Relaxed surfaces of Ta4C2Si (P63/mmc)

Miller indices refer to the conventional cell with roughly a = 3.1 Å, c = 22.5 Å. A slab's termination, or an adsorbate's site, needn't be the most stable one. Unless it was free, the lattice is the bulk crystal's, which may come from another functional.

A (10-10) slab (16 C, 8 Si and 32 Ta atoms), relaxed in r2SCAN:
56
Lattice="3.1556 0 0 0 22.236 0 0 0 29.4752" pbc="T T F"
Si 1.578 5.559 7.482
Ta 0 3.72 8.522
Ta 0 7.398 8.522
C 1.578 2.422 9.245
C 1.578 8.696 9.245
Si 0 5.559 10.231
Ta 0 1.351 10.295
Ta 0 9.767 10.295
Ta 1.578 3.737 11.199
Ta 1.578 7.381 11.199
Ta 1.578 12.158 11.235
Ta 1.578 21.196 11.235
C 0 13.478 11.862
C 0 19.876 11.862
C 0 2.498 12.115
C 0 8.619 12.115
Ta 1.578 14.651 12.789
Ta 1.578 18.703 12.789
Ta 1.578 1.266 12.991
Si 1.578 5.559 13.049
Ta 1.578 9.852 12.991
Si 0 16.677 13.448
Ta 0 12.285 13.828
Ta 0 21.069 13.828
Ta 0 3.704 13.952
Ta 0 7.414 13.952
C 1.578 13.566 14.639
C 1.578 19.788 14.639
C 1.578 2.448 14.836
C 1.578 8.67 14.836
Ta 0 14.822 15.524
Ta 0 18.532 15.524
Ta 0 1.167 15.647
Ta 0 9.951 15.647
Si 0 5.559 16.027
Si 1.578 16.677 16.427
Ta 1.578 12.384 16.485
Ta 1.578 20.97 16.485
Ta 1.578 3.533 16.686
Ta 1.578 7.585 16.686
C 0 13.616 17.361
C 0 19.737 17.361
C 0 2.36 17.614
C 0 8.758 17.614
Ta 1.578 1.04 18.24
Ta 1.578 10.078 18.24
Ta 1.578 14.855 18.277
Ta 1.578 18.499 18.277
Ta 0 12.469 19.18
Si 0 16.677 19.244
Ta 0 20.884 19.18
C 1.578 13.54 20.23
C 1.578 19.814 20.23
Ta 0 14.838 20.953
Ta 0 18.516 20.953
Si 1.578 16.677 21.993

A (0001) slab (4 C, 2 Si and 8 Ta atoms), relaxed in r2SCAN with the first 8 atoms held:
14
Lattice="3.1556 0 0 -1.5778 2.7328 0 0 0 35.241" pbc="T T F"
Ta 0 1.822 11.801
Ta 1.578 0.911 14.217
C 0 0 15.426
Ta 0 1.822 16.673
Si 1.578 0.911 18.568
Ta 0 1.822 20.463
C 0 0 21.71
Ta 1.578 0.911 22.919
Si 0 1.822 7.201
Ta 1.578 0.911 9.341
C 0 0 10.568
Ta 0 1.822 25.367
C 0 0 26.599
Ta 1.578 0.911 27.798

A (10-11) slab (16 C, 8 Si and 32 Ta atoms), relaxed in r2SCAN:
56
Lattice="3.1556 0 0 1.5778 22.4033 0 0 0 28.0101" pbc="T T F"
Si 1.578 5.35 7.455
Ta 3.156 3.411 8.286
Ta 3.156 7.061 8.689
C 1.578 2.03 8.839
Ta 3.155 11.842 9.436
C 1.578 8.237 9.559
Ta 3.156 0.84 9.75
C 1.577 13.041 10.149
Si 3.156 5.053 10.197
Ta 3.156 20.753 10.411
Ta 3.156 9.288 10.654
Ta 1.578 3.11 10.925
C 1.578 19.37 10.886
Ta 3.155 14.069 11.228
Ta 1.578 6.774 11.351
C 3.156 1.773 11.685
Ta 3.156 18.099 11.681
Ta 1.578 11.602 11.953
Si 1.578 16.013 12.135
Ta 1.578 0.451 12.417
C 3.156 7.931 12.367
C 3.155 12.767 12.934
Si 1.578 4.731 12.965
Ta 1.578 20.345 12.969
Ta 1.578 9.041 13.397
Ta 3.156 2.773 13.635
C 3.156 18.978 13.633
Ta 1.578 13.914 13.946
Ta 3.156 6.489 14.064
C 1.578 1.425 14.377
Ta 1.578 17.63 14.375
Ta 3.156 11.362 14.613
Ta 3.156 0.058 15.042
Si 3.156 15.672 15.045
C 1.578 7.636 15.076
C 1.578 12.472 15.643
Ta 3.156 19.952 15.593
Si 3.156 4.39 15.875
Ta 3.156 8.801 16.057
Ta 1.578 2.304 16.329
C 1.578 18.63 16.325
Ta 3.155 13.629 16.659
Ta 1.578 6.334 16.782
C 3.156 1.034 17.124
Ta 3.156 17.293 17.085
Ta 1.578 11.115 17.356
Ta 3.155 22.053 17.599
Si 1.578 15.35 17.813
C 3.156 7.362 17.861
Ta 1.578 19.563 18.26
C 3.155 12.166 18.451
Ta 1.578 8.561 18.574
C 3.155 18.373 19.171
Ta 1.578 13.342 19.321
Ta 1.578 16.992 19.724
Si 3.155 15.053 20.555

A (20-21) slab (32 C, 16 Si and 64 Ta atoms), relaxed in r2SCAN with the first 68 atoms held:
112
Lattice="3.1556 0 0 1.5778 44.5558 0 0 0 30.1296" pbc="T T F"
C 3.156 2.077 11.803
Ta 3.156 31.862 11.808
Ta 1.578 20.709 12.036
Ta 3.156 36.725 12.107
C 3.156 8.35 12.189
Ta 1.578 25.572 12.335
Ta 3.156 40.508 12.34
C 3.156 13.174 12.485
Ta 1.578 0.815 12.639
Ta 1.578 29.355 12.567
Si 1.578 5.157 12.905
C 3.156 19.447 12.871
Ta 1.578 34.217 12.866
Si 1.578 38.56 13.133
Ta 1.578 9.5 13.172
C 3.156 24.271 13.167
Ta 1.578 42.903 13.4
Ta 1.578 14.363 13.471
C 3.156 30.544 13.553
Ta 3.156 3.21 13.698
Ta 1.578 18.146 13.704
C 3.156 35.368 13.849
Ta 3.156 6.993 13.931
Ta 1.578 23.009 14.002
Ta 3.156 11.856 14.23
C 3.156 41.641 14.235
Si 1.578 27.352 14.269
C 1.578 1.909 14.531
Si 3.156 16.199 14.497
Ta 1.578 31.694 14.536
Ta 3.156 20.541 14.763
Ta 1.578 36.557 14.835
C 1.578 8.182 14.917
Ta 3.156 25.404 15.062
Ta 1.578 40.34 15.067
C 1.578 13.006 15.213
Ta 3.156 29.187 15.295
Ta 3.156 0.647 15.366
Si 3.156 4.99 15.633
C 1.578 19.279 15.599
Ta 3.156 34.05 15.594
Ta 3.156 9.333 15.9
C 1.578 24.103 15.895
Si 3.156 38.393 15.86
Ta 3.156 42.736 16.127
Ta 3.156 14.195 16.199
C 1.578 30.376 16.28
Ta 1.578 3.043 16.426
Ta 3.156 17.978 16.431
C 1.578 35.2 16.577
Ta 1.578 6.825 16.659
Ta 3.156 22.841 16.73
Ta 1.578 11.688 16.957
Si 3.156 27.184 16.997
C 1.578 41.473 16.962
Si 1.578 16.031 17.224
C 3.156 1.742 17.259
Ta 3.156 31.527 17.264
Ta 1.578 20.374 17.491
C 3.156 8.014 17.644
Ta 3.156 36.39 17.563
Ta 1.578 25.237 17.79
Ta 3.156 40.172 17.795
C 3.156 12.839 17.941
Ta 1.578 29.019 18.022
Ta 1.578 0.479 18.094
C 3.156 19.111 18.326
Ta 1.578 33.882 18.321
Si 1.578 5.481 7.543
Ta 3.156 3.524 8.375
Ta 3.156 7.324 8.606
Si 1.578 27.671 8.917
C 1.578 2.161 8.981
C 1.578 8.602 9.374
Ta 3.156 25.715 9.74
Ta 3.156 1.014 9.951
Ta 3.156 29.519 9.959
Si 3.156 5.324 10.153
C 1.578 24.348 10.344
Ta 3.156 34.399 10.41
Ta 3.156 9.622 10.476
C 1.578 30.757 10.746
Ta 3.156 43.09 10.838
Ta 1.578 3.387 10.986
C 1.578 35.65 11.066
Ta 1.578 7.144 11.217
Ta 3.156 23.191 11.307
C 1.578 41.73 11.436
Si 3.156 27.525 11.518
Ta 1.578 11.953 11.66
Ta 1.578 9.236 18.469
Si 1.578 38.219 18.612
C 3.156 24.014 18.693
Ta 1.578 42.553 18.823
Ta 1.578 14.045 18.912
Ta 1.578 17.801 19.143
C 3.156 30.094 19.063
Ta 1.578 22.654 19.292
C 3.156 34.988 19.383
Ta 3.156 11.566 19.653
Ta 1.578 31.345 19.72
C 3.156 41.396 19.786
Si 3.156 15.864 19.977
Ta 3.156 20.175 20.179
Ta 1.578 36.225 20.171
Ta 1.578 40.03 20.389
C 1.578 12.586 20.756
C 1.578 19.028 21.149
Si 3.156 38.073 21.213
Ta 3.156 13.865 21.524
Ta 3.156 17.664 21.755
Si 1.578 15.707 22.586

A (10-12) slab (16 C, 8 Si and 32 Ta atoms), relaxed in r2SCAN with the first 23 atoms held:
56
Lattice="3.1556 0 0 0 22.8978 0 0 0 27.7169" pbc="T T F"
Ta 1.578 22.549 11.719
Ta 0 19.985 12.027
Ta 0 13.485 12.305
C 0 7.145 12.623
Ta 1.578 10.882 12.604
C 1.578 18.594 12.623
Si 1.578 3.876 12.758
Ta 0 1.819 13.19
Ta 0 17.165 13.21
Si 1.578 15.108 13.642
C 1.578 0.39 13.777
Ta 1.578 8.101 13.796
C 0 11.839 13.777
Ta 0 5.499 14.095
Ta 0 21.896 14.373
Ta 1.578 19.333 14.681
Ta 1.578 12.833 14.959
C 1.578 6.493 15.277
Ta 0 10.23 15.258
C 0 17.942 15.277
Si 0 3.224 15.412
Ta 1.578 1.166 15.844
Ta 1.578 16.513 15.864
Si 1.578 5.144 7.488
Ta 0 3.093 8.014
C 1.578 1.645 8.366
Ta 0 6.729 8.886
Ta 0 0.349 9.115
Ta 1.578 20.656 9.527
C 1.578 7.806 9.879
C 0 19.231 9.884
Si 0 4.525 10.102
Ta 0 11.485 10.212
Ta 1.578 2.475 10.561
Ta 1.578 17.882 10.577
Si 0 15.751 10.801
C 0 1.046 11.139
Ta 0 8.713 11.098
C 1.578 12.553 11.097
Ta 1.578 6.12 11.464
Si 0 14.448 16.326
Ta 0 7.496 16.387
C 1.578 11.206 16.454
C 0 22.7 16.519
Ta 1.578 4.931 16.735
Ta 1.578 21.257 16.864
Ta 0 18.635 17.304
Ta 0 12.256 17.613
C 0 5.796 17.947
Ta 1.578 9.634 17.949
C 1.578 17.33 18.056
Ta 0 15.878 18.382
Ta 1.578 6.911 18.81
C 0 10.553 19.159
Si 1.578 13.914 19.381
Ta 1.578 11.554 20.136

A (10-13) slab (20 C, 10 Si and 40 Ta atoms), relaxed in r2SCAN:
70
Lattice="3.1556 0 0 1.5778 23.6992 0 0 0 29.4009" pbc="T T F"
Ta 3.156 6.295 7.576
Si 3.156 3.867 8.079
C 1.578 7.158 8.669
Ta 1.578 1.833 8.905
C 3.156 0.364 9.087
Ta 3.156 10.711 9.323
Ta 3.156 22.693 9.685
Ta 1.578 20.076 9.796
Ta 1.578 5.3 10.021
Ta 3.156 7.954 9.971
C 3.156 18.621 9.956
C 1.578 11.697 10.298
Si 3.156 15.032 10.382
Ta 1.578 17.195 10.447
Si 1.578 2.991 11.106
C 3.156 6.217 11.279
Ta 3.156 0.891 11.382
Ta 3.156 12.569 11.513
Ta 1.578 9.927 11.748
C 3.156 23.118 11.79
Ta 3.156 19.111 12.205
Ta 1.578 21.656 12.204
C 1.578 17.638 12.548
Ta 3.156 4.453 12.62
Ta 1.578 7.066 12.554
C 3.156 10.796 12.956
Si 1.578 14.064 13.05
Ta 3.156 16.16 12.952
Si 3.156 2.069 13.695
C 1.578 5.32 13.884
Ta 3.156 23.673 13.907
Ta 1.578 11.656 14.196
Ta 3.156 9.023 14.272
C 1.578 22.197 14.321
Ta 1.578 18.151 14.671
Ta 3.156 20.739 14.73
Ta 3.156 6.168 15.129
C 3.156 16.693 15.08
Ta 1.578 3.535 15.205
C 1.578 9.871 15.517
Ta 1.578 15.217 15.493
Si 3.156 13.122 15.706
Si 1.578 1.126 16.351
C 3.156 4.395 16.445
Ta 1.578 22.73 16.449
Ta 1.578 8.124 16.847
Ta 3.156 10.738 16.781
C 3.156 21.252 16.853
Ta 3.156 17.233 17.197
Ta 1.578 19.779 17.196
C 1.578 15.772 17.611
Ta 1.578 5.264 17.653
Ta 3.156 2.621 17.888
Ta 3.156 14.3 18.019
C 3.156 8.973 18.122
Si 1.578 12.2 18.295
Si 3.156 0.158 19.019
Ta 3.156 21.695 18.954
C 1.578 3.493 19.103
Ta 3.156 7.236 19.43
Ta 1.578 9.891 19.38
C 1.578 20.269 19.445
Ta 3.156 18.814 19.605
Ta 1.578 16.197 19.716
Ta 3.156 4.48 20.078
C 3.156 14.826 20.314
Ta 1.578 13.358 20.496
C 1.578 8.033 20.732
Si 3.156 11.324 21.322
Ta 3.156 8.896 21.825

A (20-23) slab (32 C, 16 Si and 64 Ta atoms), relaxed in r2SCAN with the first 55 atoms held:
112
Lattice="3.1556 0 0 1.5778 45.2213 0 0 0 28.6661" pbc="T T F"
Ta 3.156 13.876 11.81
C 1.578 18.995 11.827
Ta 1.578 0.032 12.036
Ta 3.156 25.141 12.034
C 3.156 35.178 12.031
Ta 1.578 11.296 12.26
Ta 1.578 31.448 12.27
C 3.156 7.566 12.499
Ta 3.156 17.604 12.497
Ta 1.578 42.712 12.494
C 1.578 23.749 12.703
Ta 3.156 28.868 12.721
Si 1.578 4.311 12.825
Si 1.578 15.575 13.049
Ta 1.578 36.239 13.153
C 3.156 41.358 13.171
Ta 3.156 2.282 13.377
C 3.156 12.319 13.375
Ta 3.156 22.395 13.38
Ta 1.578 8.59 13.614
Ta 3.156 33.659 13.604
Ta 1.578 19.854 13.838
C 1.578 29.929 13.843
Ta 1.578 39.966 13.841
C 1.578 0.89 14.047
Ta 3.156 6.009 14.065
Si 3.156 26.674 14.169
Si 3.156 37.938 14.393
Ta 1.578 13.381 14.497
C 3.156 18.5 14.515
Ta 1.578 24.645 14.721
C 1.578 34.682 14.719
Ta 1.578 44.758 14.724
Ta 3.156 10.8 14.948
Ta 3.156 30.953 14.958
C 1.578 7.071 15.187
Ta 1.578 17.108 15.184
Ta 3.156 42.217 15.182
C 3.156 23.253 15.391
Ta 1.578 28.372 15.408
Si 3.156 3.815 15.513
Si 3.156 15.079 15.737
Ta 3.156 35.744 15.841
C 1.578 40.863 15.858
Ta 1.578 1.787 16.065
C 1.578 11.824 16.063
Ta 1.578 21.899 16.068
Ta 3.156 8.094 16.301
Ta 1.578 33.163 16.292
Ta 3.156 19.358 16.525
C 3.156 29.434 16.53
Ta 3.156 39.471 16.528
C 3.156 0.395 16.735
Ta 1.578 5.514 16.752
Si 1.578 26.178 16.856
Si 1.578 5.264 7.485
Ta 3.156 3.247 8.132
C 1.578 1.824 8.57
Ta 3.156 6.932 8.785
Si 3.156 27.643 8.878
Ta 3.156 0.575 9.395
Ta 1.578 25.605 9.472
C 1.578 8.063 9.715
Ta 3.156 11.758 9.851
C 3.156 24.175 9.905
Ta 3.156 43.234 9.959
Si 3.156 4.802 10.131
Ta 1.578 29.341 10.149
C 1.578 41.832 10.402
C 1.578 12.931 10.647
Ta 1.578 2.784 10.712
Ta 1.578 22.92 10.732
Ta 3.156 9.036 10.876
C 3.156 30.473 11.083
Ta 1.578 34.107 11.169
Ta 3.156 40.525 11.172
Ta 3.156 20.377 11.319
C 3.156 1.389 11.374
Ta 1.578 6.473 11.398
Si 1.578 27.18 11.46
Si 1.578 38.406 11.517
Si 1.578 37.435 17.107
Ta 3.156 12.917 17.163
C 1.578 18.006 17.188
Ta 3.156 44.237 17.244
Ta 3.156 24.092 17.382
C 3.156 34.207 17.428
Ta 1.578 30.5 17.579
Ta 1.578 10.354 17.688
Ta 3.156 16.612 17.849
Ta 1.578 41.668 17.842
C 3.156 6.459 17.914
Ta 3.156 27.961 18.079
C 1.578 22.8 18.161
Si 1.578 14.59 18.427
Ta 1.578 35.324 18.525
Ta 3.156 21.385 18.594
Ta 1.578 7.634 18.71
C 3.156 40.408 18.67
C 3.156 11.33 18.847
Ta 3.156 32.725 19.012
Ta 1.578 38.979 19.08
Ta 1.578 18.828 19.167
C 1.578 28.897 19.239
Ta 1.578 12.463 19.776
C 3.156 17.575 19.989
Ta 3.156 30.058 20.035
C 1.578 33.713 20.166
Si 3.156 37.079 20.192
Ta 1.578 16.148 20.426
Si 3.156 14.134 21.074
Ta 3.156 34.767 21.085
